Relaxed structures: Pm-3m TmMg(100) on R-3m HgIn(01-12)

4 cells of TmMg(100) on 3 of HgIn(01-12), with [010] along [2-1-10]; the film is strained by −1.8% and −3.3% in the plane and +3.5% along its normal. The learned potential PET-MAD placed the film on the substrate, for up to three pairs of terminations. DFT then relaxed up to 6 Å on each side of the interface, with the rest of the substrate held and the rest of the film rigid, and the same atoms of each slab alone.

The interface (15 Hg, 15 In, 16 Mg and 16 Tm atoms), relaxed in r2SCAN+rVV10:
62
Lattice="3.67 0 0 0 14.4483 0 0 0 40.96" pbc="T T F"
Hg 0.014 4.582 6.626
Hg 0.014 9.398 6.626
Hg 0.014 14.214 6.626
In 1.849 2.176 6.947
In 1.849 6.992 6.947
In 1.849 11.809 6.947
Hg 1.824 0.672 9.589
Hg 1.824 5.488 9.589
Hg 1.824 10.304 9.589
In 3.664 3.109 9.675
In 3.664 7.925 9.675
In 3.664 12.741 9.675
Hg 0 2.019 12.434
In 1.835 4.428 12.434
Hg 0 6.836 12.434
In 1.835 9.244 12.434
Hg 0 11.652 12.434
In 1.835 14.06 12.434
Hg 2.163 12.31 14.909
In 3.298 5.16 14.998
In 3.254 8.597 15.047
In 3.019 1.236 15.113
Hg 1.236 3.13 16.572
Hg 1.332 6.886 16.861
In 1.096 10.473 16.905
In 1.022 14.038 17.044
In 2.977 4.848 18.415
Hg 2.921 1.488 18.803
Hg 2.951 8.637 18.773
Hg 2.927 12.201 18.825
Tm 1.118 6.741 20.248
Tm 1.099 3.227 20.423
Tm 1.101 10.398 20.413
Tm 1.093 14.057 20.384
Mg 2.935 1.39 22.343
Mg 2.942 5.05 22.323
Mg 2.943 8.531 22.294
Mg 2.935 12.235 22.318
Tm 1.107 3.21 24.193
Tm 1.109 6.802 24.221
Tm 1.105 10.398 24.163
Tm 1.101 14.022 24.19
Mg 2.941 1.384 26.098
Mg 2.941 4.996 26.098
Mg 2.941 8.608 26.098
Mg 2.941 12.22 26.098
Tm 1.107 3.19 28.032
Tm 1.107 6.802 28.032
Tm 1.107 10.414 28.032
Tm 1.107 14.026 28.032
Mg 2.943 1.384 30.021
Mg 2.943 4.996 30.021
Mg 2.943 8.608 30.021
Mg 2.943 12.22 30.021
Tm 1.105 3.191 32.038
Tm 1.105 6.803 32.038
Tm 1.105 10.415 32.038
Tm 1.105 14.027 32.038
Mg 2.942 1.386 34.103
Mg 2.942 4.998 34.103
Mg 2.942 8.61 34.103
Mg 2.942 12.222 34.103

The strained slab of Pm-3m TmMg(100) alone (16 Mg and 16 Tm atoms), relaxed in r2SCAN+rVV10:
32
Lattice="3.67 0 0 0 14.4483 0 0 0 28" pbc="T T F"
Tm 1.105 3.191 7.267
Tm 1.105 6.803 7.267
Tm 1.105 10.415 7.267
Tm 1.105 14.027 7.267
Mg 2.94 1.384 9.13
Mg 2.94 4.996 9.13
Mg 2.94 8.608 9.13
Mg 2.94 12.22 9.13
Tm 1.106 3.19 11.049
Tm 1.106 6.802 11.049
Tm 1.106 10.415 11.049
Tm 1.106 14.027 11.049
Mg 2.941 1.384 12.977
Mg 2.941 4.996 12.977
Mg 2.941 8.608 12.977
Mg 2.941 12.22 12.977
Tm 1.106 3.19 14.911
Tm 1.106 6.802 14.911
Tm 1.106 10.414 14.911
Tm 1.106 14.026 14.911
Mg 2.943 1.383 16.9
Mg 2.943 4.995 16.9
Mg 2.943 8.608 16.9
Mg 2.943 12.22 16.9
Tm 1.105 3.191 18.918
Tm 1.105 6.803 18.918
Tm 1.105 10.415 18.918
Tm 1.105 14.027 18.918
Mg 2.941 1.385 20.983
Mg 2.941 4.997 20.983
Mg 2.941 8.609 20.983
Mg 2.941 12.222 20.983

The interface (15 Hg, 15 In, 16 Mg and 16 Tm atoms), relaxed in r2SCAN+rVV10:
62
Lattice="3.67 0 0 0 14.4483 0 0 0 40.96" pbc="T T F"
Hg 0.014 4.582 6.804
Hg 0.014 9.398 6.804
Hg 0.014 14.214 6.804
In 1.849 2.176 7.125
In 1.849 6.992 7.125
In 1.849 11.809 7.125
Hg 1.824 0.672 9.767
Hg 1.824 5.488 9.767
Hg 1.824 10.304 9.767
In 3.664 3.109 9.853
In 3.664 7.925 9.853
In 3.664 12.741 9.853
Hg 0 2.019 12.612
In 1.835 4.428 12.612
Hg 0 6.836 12.612
In 1.835 9.244 12.612
Hg 0 11.652 12.612
In 1.835 14.06 12.612
Hg 1.763 7.365 14.941
In 0.088 0.149 15.144
In 0.127 3.688 15.201
In 0.228 10.995 15.392
Hg 1.974 2.024 16.962
Hg 2.021 12.776 17.004
In 2.058 5.532 17.104
In 2.105 9.169 17.151
In 0.197 0.185 18.663
Hg 0.205 7.39 18.947
Hg 0.21 3.872 19.045
Hg 0.212 10.948 19.093
Mg 2.042 2.023 20.213
Mg 2.041 12.817 20.219
Mg 2.041 5.665 20.337
Mg 2.04 9.127 20.34
Tm 0.205 0.198 22.25
Tm 0.205 3.776 22.304
Tm 0.207 11.042 22.291
Tm 0.208 7.397 22.37
Mg 2.04 1.983 24.187
Mg 2.04 5.571 24.199
Mg 2.04 9.242 24.191
Mg 2.039 12.843 24.175
Tm 0.205 0.185 26.07
Tm 0.205 3.797 26.07
Tm 0.205 7.409 26.07
Tm 0.205 11.021 26.07
Mg 2.04 1.991 28.004
Mg 2.04 5.603 28.004
Mg 2.04 9.215 28.004
Mg 2.04 12.827 28.004
Tm 0.2 0.187 30.006
Tm 0.2 3.799 30.006
Tm 0.2 7.411 30.006
Tm 0.2 11.023 30.006
Mg 2.04 1.995 32.01
Mg 2.04 5.607 32.01
Mg 2.04 9.219 32.01
Mg 2.04 12.831 32.01
Tm 0.203 0.188 33.962
Tm 0.203 3.8 33.962
Tm 0.203 7.412 33.962
Tm 0.203 11.024 33.962

The strained slab of Pm-3m TmMg(100) alone (16 Mg and 16 Tm atoms), relaxed in r2SCAN+rVV10:
32
Lattice="3.67 0 0 0 14.4483 0 0 0 28" pbc="T T F"
Mg 2.032 1.989 7.102
Mg 2.032 5.598 7.101
Mg 2.032 9.215 7.102
Mg 2.032 12.823 7.102
Tm 0.197 0.182 9.146
Tm 0.197 3.794 9.147
Tm 0.197 7.406 9.145
Tm 0.197 11.018 9.148
Mg 2.032 1.988 11.128
Mg 2.032 5.601 11.128
Mg 2.032 9.211 11.128
Mg 2.032 12.825 11.128
Tm 0.197 0.182 13.095
Tm 0.197 3.794 13.095
Tm 0.197 7.406 13.095
Tm 0.197 11.018 13.095
Mg 2.032 1.988 15.029
Mg 2.032 5.6 15.029
Mg 2.032 9.212 15.029
Mg 2.032 12.824 15.029
Tm 0.192 0.184 17.031
Tm 0.192 3.796 17.031
Tm 0.192 7.408 17.031
Tm 0.192 11.02 17.031
Mg 2.032 1.991 19.034
Mg 2.032 5.603 19.034
Mg 2.032 9.216 19.034
Mg 2.032 12.828 19.034
Tm 0.195 0.185 20.986
Tm 0.195 3.797 20.986
Tm 0.195 7.409 20.986
Tm 0.195 11.021 20.986
